Relaxed structures from a DFT study of CH3CCH adsorbed on Si-terminated Mo3Si(110)

They can include metastable forms and reference structures, such as a clean host or a free molecule. Learned potentials proposed many of the starting structures, and made any amorphous part.

A slab (C3H4Mo48Si24), relaxed in rev-vdW-DF2 with the first 32 atoms held:
79
Lattice="11.9807 0 0 -3.9936 11.2955 0 0 0 22.5" pbc="T T F"
Si 5.99 0 6
Si 9.984 1.412 6
Si 1.997 2.824 6
Si 5.99 4.236 6
Si -1.997 5.648 6
Si 1.997 7.06 6
Si 5.99 8.472 6
Si -1.997 9.884 6
Mo 0.499 0.706 6.865
Mo 3.494 0.706 6.865
Mo -0.499 3.53 6.865
Mo 8.486 3.53 6.865
Mo 4.493 6.354 6.865
Mo 7.488 6.354 6.865
Mo 0.499 9.178 6.865
Mo 3.494 9.178 6.865
Mo 7.987 0.706 7.729
Mo 5.99 2.118 7.729
Mo 3.994 3.53 7.729
Mo 1.997 4.942 7.729
Mo 0 6.354 7.729
Mo -1.997 7.766 7.729
Mo 7.987 9.178 7.729
Mo 5.99 10.589 7.729
Mo 1.498 2.118 8.594
Mo 10.483 2.118 8.594
Mo 6.489 4.942 8.594
Mo 9.485 4.942 8.594
Mo 2.496 7.766 8.594
Mo 5.491 7.766 8.594
Mo -1.498 10.589 8.594
Mo 1.498 10.589 8.594
Si 0.007 0.009 9.429
Si 3.982 1.395 9.425
Si 7.987 2.836 9.434
Si 0.001 4.219 9.432
Si 3.998 5.658 9.432
Si 7.981 7.051 9.422
Si 0.016 8.485 9.441
Si 3.975 9.869 9.445
Mo 9.423 0.615 10.313
Mo 6.519 0.799 10.325
Mo 5.41 3.448 10.324
Mo 2.577 3.608 10.346
Mo 1.462 6.266 10.315
Mo -1.437 6.443 10.314
Mo -2.554 9.094 10.32
Mo 6.547 9.26 10.32
Mo 2.002 0.703 11.144
Mo 8.005 4.961 11.148
Mo 5.991 6.359 11.148
Mo -0.023 2.099 11.153
Mo 9.98 3.53 11.155
Mo 3.987 7.748 11.182
Mo 1.997 9.174 11.17
Mo 0.004 10.591 11.176
Mo 7.56 2.183 12.085
Mo 0.417 4.885 12.065
Mo 8.44 7.709 12.104
Mo -0.451 7.828 12.11
Mo 4.446 10.526 12.109
Mo 7.535 10.65 12.103
Mo 4.449 2.061 12.204
Mo 3.559 4.975 12.253
Si 6.022 4.18 12.634
Si 6.042 0.064 12.707
Si 9.937 1.333 12.688
Si 1.939 2.87 12.654
Si -1.959 5.727 12.687
Si 1.944 6.981 12.707
Si 6.033 8.531 12.69
Si -2.041 9.826 12.69
C 4.617 3.493 13.856
C 3.18 3.605 13.96
H 5.148 3.558 14.82
C 2.574 3.744 15.347
H 1.511 4.019 15.296
H 2.655 2.799 15.909
H 3.108 4.525 15.913

A slab (C3H4Mo48Si24), relaxed in rev-vdW-DF2 with the first 32 atoms held:
79
Lattice="11.9807 0 0 -3.9936 11.2955 0 0 0 22.5" pbc="T T F"
Si 5.99 0 6
Si 9.984 1.412 6
Si 1.997 2.824 6
Si 5.99 4.236 6
Si -1.997 5.648 6
Si 1.997 7.06 6
Si 5.99 8.472 6
Si -1.997 9.884 6
Mo 0.499 0.706 6.865
Mo 3.494 0.706 6.865
Mo -0.499 3.53 6.865
Mo 8.486 3.53 6.865
Mo 4.493 6.354 6.865
Mo 7.488 6.354 6.865
Mo 0.499 9.178 6.865
Mo 3.494 9.178 6.865
Mo 7.987 0.706 7.729
Mo 5.99 2.118 7.729
Mo 3.994 3.53 7.729
Mo 1.997 4.942 7.729
Mo 0 6.354 7.729
Mo -1.997 7.766 7.729
Mo 7.987 9.178 7.729
Mo 5.99 10.589 7.729
Mo 1.498 2.118 8.594
Mo 10.483 2.118 8.594
Mo 6.489 4.942 8.594
Mo 9.485 4.942 8.594
Mo 2.496 7.766 8.594
Mo 5.491 7.766 8.594
Mo -1.498 10.589 8.594
Mo 1.498 10.589 8.594
Si 0.012 0.005 9.425
Si 3.993 1.413 9.425
Si 7.988 2.845 9.44
Si -0.008 4.227 9.438
Si 7.989 7.056 9.423
Si 0.015 8.487 9.444
Si 3.979 9.869 9.444
Si 4.005 5.657 9.45
Mo 9.417 0.62 10.313
Mo 6.528 0.792 10.314
Mo 2.556 3.602 10.303
Mo 1.461 6.262 10.319
Mo -1.436 6.443 10.317
Mo -2.553 9.098 10.322
Mo 6.547 9.268 10.318
Mo 5.426 3.461 10.385
Mo -0.025 2.095 11.135
Mo 6.01 6.385 11.119
Mo 2 0.708 11.162
Mo 9.986 3.534 11.156
Mo 8.021 4.977 11.151
Mo 3.997 7.761 11.178
Mo 1.996 9.172 11.172
Mo 0.008 10.593 11.174
Mo 7.55 2.188 12.072
Mo 0.454 4.884 12.102
Mo 8.449 7.705 12.113
Mo -0.434 7.835 12.104
Mo 4.446 10.533 12.113
Mo 7.533 10.655 12.097
Mo 4.342 2.011 12.161
Mo 3.572 4.956 12.206
Si 1.947 2.896 12.639
Si 6.04 0.085 12.705
Si 9.933 1.347 12.685
Si 6.119 4.269 12.716
Si -1.933 5.724 12.693
Si 1.979 6.969 12.71
Si 6.038 8.532 12.69
Si -2.039 9.816 12.689
C 4.026 3.208 13.919
C 4.796 4.398 14.047
H 3.388 2.958 14.788
H 5.186 6.287 15.031
C 4.833 5.272 15.273
H 3.831 5.355 15.725
H 5.516 4.853 16.031

A slab (C3H4Mo48Si24), relaxed in rev-vdW-DF2 with the first 32 atoms held:
79
Lattice="11.9807 0 0 -3.9936 11.2955 0 0 0 22.5" pbc="T T F"
Si 5.99 0 6
Si 9.984 1.412 6
Si 1.997 2.824 6
Si 5.99 4.236 6
Si -1.997 5.648 6
Si 1.997 7.06 6
Si 5.99 8.472 6
Si -1.997 9.884 6
Mo 0.499 0.706 6.865
Mo 3.494 0.706 6.865
Mo -0.499 3.53 6.865
Mo 8.486 3.53 6.865
Mo 4.493 6.354 6.865
Mo 7.488 6.354 6.865
Mo 0.499 9.178 6.865
Mo 3.494 9.178 6.865
Mo 7.987 0.706 7.729
Mo 5.99 2.118 7.729
Mo 3.994 3.53 7.729
Mo 1.997 4.942 7.729
Mo 0 6.354 7.729
Mo -1.997 7.766 7.729
Mo 7.987 9.178 7.729
Mo 5.99 10.589 7.729
Mo 1.498 2.118 8.594
Mo 10.483 2.118 8.594
Mo 6.489 4.942 8.594
Mo 9.485 4.942 8.594
Mo 2.496 7.766 8.594
Mo 5.491 7.766 8.594
Mo -1.498 10.589 8.594
Mo 1.498 10.589 8.594
Si 0.02 0.008 9.44
Si 3.989 1.41 9.426
Si 7.99 2.836 9.425
Si -0.007 4.227 9.439
Si 4.003 5.667 9.444
Si 7.989 7.06 9.421
Si 0.002 8.484 9.449
Si 3.985 9.866 9.445
Mo 9.427 0.615 10.314
Mo 6.555 0.79 10.316
Mo 5.433 3.449 10.322
Mo 2.559 3.619 10.316
Mo 1.425 6.287 10.317
Mo -1.447 6.438 10.309
Mo 6.558 9.243 10.313
Mo -2.542 9.089 10.387
Mo 9.971 3.501 11.136
Mo 0.016 10.615 11.126
Mo 2.016 0.751 11.153
Mo 0.002 2.125 11.159
Mo 7.986 4.943 11.155
Mo 5.993 6.363 11.173
Mo 3.988 7.764 11.169
Mo 1.989 9.176 11.177
Mo 4.447 2.062 12.111
Mo 7.533 2.183 12.098
Mo 0.456 4.892 12.107
Mo 3.539 5.024 12.106
Mo 4.454 10.53 12.114
Mo 7.533 10.671 12.071
Mo 8.427 7.582 12.179
Mo -0.484 7.884 12.192
Si -1.918 5.633 12.638
Si 6.031 0.067 12.686
Si 9.938 1.345 12.686
Si 2.045 2.916 12.692
Si 5.943 4.176 12.689
Si 1.924 7.011 12.71
Si 6.046 8.55 12.703
Si -2.008 10.007 12.719
C -2.483 7.717 14.008
C -1.496 8.744 14.02
H -0.909 8.979 14.92
H 8.595 6.076 15.151
C 9.208 6.979 15.291
H -1.848 6.711 15.831
H 8.64 7.672 15.938

A slab (C3H4Mo48Si24), relaxed in rev-vdW-DF2 with the first 32 atoms held:
79
Lattice="11.9807 0 0 -3.9936 11.2955 0 0 0 22.5" pbc="T T F"
Si 5.99 0 6
Si 9.984 1.412 6
Si 1.997 2.824 6
Si 5.99 4.236 6
Si -1.997 5.648 6
Si 1.997 7.06 6
Si 5.99 8.472 6
Si -1.997 9.884 6
Mo 0.499 0.706 6.865
Mo 3.494 0.706 6.865
Mo -0.499 3.53 6.865
Mo 8.486 3.53 6.865
Mo 4.493 6.354 6.865
Mo 7.488 6.354 6.865
Mo 0.499 9.178 6.865
Mo 3.494 9.178 6.865
Mo 7.987 0.706 7.729
Mo 5.99 2.118 7.729
Mo 3.994 3.53 7.729
Mo 1.997 4.942 7.729
Mo 0 6.354 7.729
Mo -1.997 7.766 7.729
Mo 7.987 9.178 7.729
Mo 5.99 10.589 7.729
Mo 1.498 2.118 8.594
Mo 10.483 2.118 8.594
Mo 6.489 4.942 8.594
Mo 9.485 4.942 8.594
Mo 2.496 7.766 8.594
Mo 5.491 7.766 8.594
Mo -1.498 10.589 8.594
Mo 1.498 10.589 8.594
Si 7.994 2.843 9.443
Si 3.998 5.653 9.438
Si 7.984 7.049 9.424
Si 0.016 8.485 9.444
Si 3.983 9.877 9.425
Si 7.981 11.286 9.408
Si 3.982 1.406 9.458
Si -0.001 4.224 9.456
Mo 9.411 0.618 10.316
Mo 6.528 0.814 10.315
Mo 5.418 3.467 10.329
Mo 1.463 6.266 10.328
Mo -1.408 6.428 10.315
Mo -2.553 9.079 10.317
Mo 6.546 9.259 10.326
Mo 2.553 3.607 10.36
Mo 1.963 0.634 11.128
Mo -0.055 2.06 11.127
Mo 8.018 4.97 11.147
Mo 9.983 3.531 11.169
Mo 6.004 6.373 11.153
Mo 4.006 7.785 11.153
Mo 2.013 9.214 11.151
Mo 0.003 10.589 11.174
Mo 7.512 2.205 12.113
Mo 0.54 4.797 12.143
Mo 8.448 7.678 12.105
Mo -0.426 7.816 12.119
Mo 4.421 10.525 12.106
Mo 7.524 10.641 12.109
Mo 4.339 2.119 12.16
Mo 3.569 5.041 12.176
Si 1.872 2.647 12.642
Si 5.998 0.12 12.701
Si 9.905 1.338 12.692
Si 6.027 4.228 12.67
Si -1.889 5.695 12.698
Si 1.976 7.08 12.678
Si 6.034 8.535 12.697
Si -2.041 9.785 12.693
C 2.107 4.28 13.733
C 3.307 3.421 13.793
H 1.779 4.703 14.691
H 4.913 2.754 15.12
C 3.904 3.182 15.167
H 3.266 2.482 15.733
H 3.95 4.13 15.731

A slab (C3H4Mo48Si24), relaxed in rev-vdW-DF2 with the first 32 atoms held:
79
Lattice="11.9807 0 0 -3.9936 11.2955 0 0 0 22.5" pbc="T T F"
Si 5.99 0 6
Si 9.984 1.412 6
Si 1.997 2.824 6
Si 5.99 4.236 6
Si -1.997 5.648 6
Si 1.997 7.06 6
Si 5.99 8.472 6
Si -1.997 9.884 6
Mo 0.499 0.706 6.865
Mo 3.494 0.706 6.865
Mo -0.499 3.53 6.865
Mo 8.486 3.53 6.865
Mo 4.493 6.354 6.865
Mo 7.488 6.354 6.865
Mo 0.499 9.178 6.865
Mo 3.494 9.178 6.865
Mo 7.987 0.706 7.729
Mo 5.99 2.118 7.729
Mo 3.994 3.53 7.729
Mo 1.997 4.942 7.729
Mo 0 6.354 7.729
Mo -1.997 7.766 7.729
Mo 7.987 9.178 7.729
Mo 5.99 10.589 7.729
Mo 1.498 2.118 8.594
Mo 10.483 2.118 8.594
Mo 6.489 4.942 8.594
Mo 9.485 4.942 8.594
Mo 2.496 7.766 8.594
Mo 5.491 7.766 8.594
Mo -1.498 10.589 8.594
Mo 1.498 10.589 8.594
Si 0.011 0.006 9.449
Si 3.993 1.407 9.427
Si 8.002 2.839 9.444
Si -0.013 4.222 9.445
Si 4.004 5.654 9.425
Si 7.987 7.062 9.421
Si 0.001 8.493 9.44
Si 3.987 9.874 9.439
Mo 9.446 0.615 10.317
Mo 6.553 0.795 10.316
Mo 5.435 3.448 10.322
Mo 2.554 3.62 10.316
Mo 1.432 6.269 10.314
Mo -1.459 6.441 10.313
Mo 6.552 9.254 10.309
Mo -2.564 9.105 10.387
Mo 2.016 0.729 11.126
Mo 3.971 7.744 11.137
Mo 0.001 2.11 11.177
Mo 9.984 3.524 11.169
Mo 7.995 4.947 11.173
Mo 5.992 6.353 11.155
Mo 2.002 9.182 11.159
Mo 0.036 10.623 11.153
Mo 4.455 2.056 12.111
Mo 7.551 2.187 12.106
Mo 0.456 4.886 12.114
Mo 3.541 5.007 12.098
Mo -0.437 7.836 12.071
Mo 4.46 10.532 12.107
Mo 8.333 7.649 12.178
Mo 7.595 10.644 12.192
Si 5.95 8.542 12.637
Si 6.061 0.076 12.692
Si 9.962 1.327 12.71
Si 2.047 2.885 12.686
Si 5.95 4.171 12.689
Si -1.942 5.726 12.703
Si 1.949 6.994 12.686
Si -1.877 9.914 12.718
C 8.101 8.703 14.009
C -3.238 9.975 14.02
H -3.212 10.607 14.92
H 6.845 7.316 15.15
C 7.498 8.188 15.292
H 6.945 8.975 15.833
H 8.339 7.875 15.938
